Relaxed crystal structures

Hf4RuHg (P4/mmm), relaxed in r2SCAN+rVV10:
{"group": "P4/mmm", "cell": {"a": 3.227, "c": 11.367}, "sites": [["Hf", "2g", 0, 0, 0.3222], ["Hf", "2h", 0.5, 0.5, 0.1423], ["Ru", "1a", 0, 0, 0], ["Hg", "1d", 0.5, 0.5, 0.5]]}

Hf2HgC (P63/mmc), relaxed in r2SCAN+rVV10:
{"group": "P6_3/mmc", "cell": {"a": 3.288, "c": 14.54}, "sites": [["Hf", "4f", "1/3", "2/3", 0.0854], ["Hg", "2d", "1/3", "2/3", 0.75], ["C", "2a", 0, 0, 0]]}

Hf4Hg2CN2 (P-3m1), relaxed in r2SCAN+rVV10:
{"group": "P-3m1", "cell": {"a": 3.237, "c": 14.779}, "sites": [["C", "1a", 0, 0, 0], ["Hf", "2d", "1/3", "2/3", 0.0892], ["N", "2d", "2/3", "1/3", 0.1785], ["Hf", "2c", 0, 0, 0.2618], ["Hg", "2d", "1/3", "2/3", 0.4201]]}

Hf5Hg3C4 (P-3m1), relaxed in r2SCAN+rVV10:
{"group": "P-3m1", "cell": {"a": 3.301, "c": 19.761}, "sites": [["Hf", "1a", 0, 0, 0], ["C", "2d", "1/3", "2/3", 0.0678], ["Hf", "2d", "2/3", "1/3", 0.1312], ["C", "2c", 0, 0, 0.2053], ["Hf", "2d", "1/3", "2/3", 0.262], ["Hg", "2d", "2/3", "1/3", 0.3808], ["Hg", "1b", 0, 0, 0.5]]}

HgHf2CS2 (R-3m), relaxed in r2SCAN+rVV10:
{"group": "R-3m", "cell": {"a": 3.407, "c": 34.965}, "sites": [["C", "3a", 0, 0, 0], ["Hg", "3b", 0, 0, 0.5], ["Hf", "6c", 0, 0, 0.2962], ["S", "6c", 0, 0, 0.4152]]}

HfPdGe (Pnma), relaxed in r2SCAN+rVV10:
{"group": "Pnma", "cell": {"a": 6.619, "b": 3.922, "c": 7.669}, "sites": [["Hf", "4c", 0.0316, 0.25, 0.684], ["Pd", "4c", 0.1406, 0.25, 0.0617], ["Ge", "4c", 0.7494, 0.25, 0.1237]]}

Hf8Hg5C7 (R-3m), relaxed in r2SCAN+rVV10:
{"group": "R-3m", "cell": {"a": 3.296, "c": 98.238}, "sites": [["C", "3a", 0, 0, 0], ["Hf", "6c", 0, 0, 0.3468], ["C", "6c", 0, 0, 0.6938], ["Hf", "6c", 0, 0, 0.0404], ["C", "6c", 0, 0, 0.3877], ["Hf", "6c", 0, 0, 0.7338], ["C", "6c", 0, 0, 0.082], ["Hf", "6c", 0, 0, 0.4268], ["Hg", "6c", 0, 0, 0.7839], ["Hg", "6c", 0, 0, 0.1417], ["Hg", "3b", 0, 0, 0.5]]}

Hf2Ni (I4/mcm), relaxed in r2SCAN+rVV10:
{"group": "I4/mcm", "cell": {"a": 6.358, "c": 5.199}, "sites": [["Hf", "8h", 0.1646, 0.6646, 0], ["Ni", "4a", 0, 0, 0.25]]}
